Relaxed structures: In0.875Ga0.125As/In0.25Al0.75As0.75Sb0.25 on In0.625Al0.375As(001)

Each layer is strained to the substrate's lattice, and an alloy is one quasirandom cell.

A superlattice of the two layers (Al20As41Ga3In25Sb7), relaxed in r2SCAN:
96
Lattice="8.3835 0 0 0 8.3835 0 0 0 35.962" pbc="T T T"
Ga 4.22 4.199 0.636
In 4.184 8.382 0.593
In 8.362 4.198 0.838
In 0.016 8.382 0.788
As 6.237 0.002 2.234
As 2.244 4.185 2.17
As 6.138 4.195 2.204
As 2.154 0.011 2.264
In 2.147 2.122 3.82
In 6.24 2.104 3.79
In 2.143 6.266 3.776
In 6.24 6.284 3.783
As 8.365 2.104 5.338
As 8.382 6.281 5.299
As 4.213 2.095 5.431
As 4.191 6.291 5.388
In 8.354 4.212 6.906
In 8.356 8.363 6.916
In 4.217 4.214 6.957
In 4.212 8.362 6.964
As 2.082 4.192 8.447
As 2.09 0.002 8.474
As 6.298 4.29 8.548
As 6.283 8.283 8.572
In 2.115 2.111 10.018
In 6.271 2.11 10.023
In 2.109 6.275 10.017
Ga 6.274 6.27 10.027
As 8.288 6.292 11.447
As 0.004 2.086 11.539
As 4.283 6.201 11.53
As 4.19 2.188 11.625
Ga 4.207 4.215 13.036
In 8.382 4.213 13.035
In 4.213 8.363 13.064
In 8.358 8.357 13.059
As 2.192 4.218 14.501
As 6.2 4.194 14.491
As 2.089 8.365 14.598
As 6.29 8.381 14.647
In 2.102 2.121 16.113
In 6.279 2.151 16.126
In 6.28 6.231 16.126
In 2.101 6.268 16.151
As 4.195 2.123 17.709
As 8.376 2.125 17.725
As 4.205 6.259 17.712
As 8.366 6.258 17.73
Al 4.282 8.378 18.971
Al 8.281 8.38 19.043
Al 4.184 4.196 19.071
Al 8.382 4.194 19.108
As 6.261 4.198 20.43
As 2.113 4.203 20.471
Sb 2.137 8.367 20.481
As 6.233 8.372 20.47
Al 6.182 2.127 21.798
Al 6.185 6.248 21.844
Al 2.209 2.203 21.912
Al 2.202 6.175 21.968
Sb 8.352 2.044 23.291
As 4.232 2.228 23.31
As 4.233 6.142 23.379
Sb 8.346 6.328 23.38
In 4.265 0.021 24.774
Al 4.222 4.147 24.892
Al 8.257 0.036 24.953
In 8.38 4.144 25.061
Sb 2.033 0.087 26.423
As 6.322 0.105 26.434
As 2.242 4.087 26.433
As 6.157 4.087 26.428
Al 6.273 2.119 27.889
In 6.279 6.271 27.88
Al 2.121 2.188 27.994
In 2.114 6.2 27.992
As 4.234 2.115 29.32
As 8.351 2.144 29.329
As 4.237 6.275 29.498
As 8.347 6.259 29.509
Al 4.286 0.04 30.693
Al 8.283 0.043 30.747
Al 4.227 4.158 30.761
Al 8.352 4.162 30.827
As 2.137 4.17 32.121
Sb 2.136 0.023 32.193
As 6.238 0.025 32.187
As 6.25 4.17 32.18
Al 6.174 6.268 33.537
Al 6.171 2.118 33.574
Al 2.224 2.232 33.643
Al 2.221 6.153 33.6
Sb 8.373 2.122 35.015
Sb 8.375 6.265 34.993
As 4.215 2.214 35.091
As 4.212 6.177 35.062
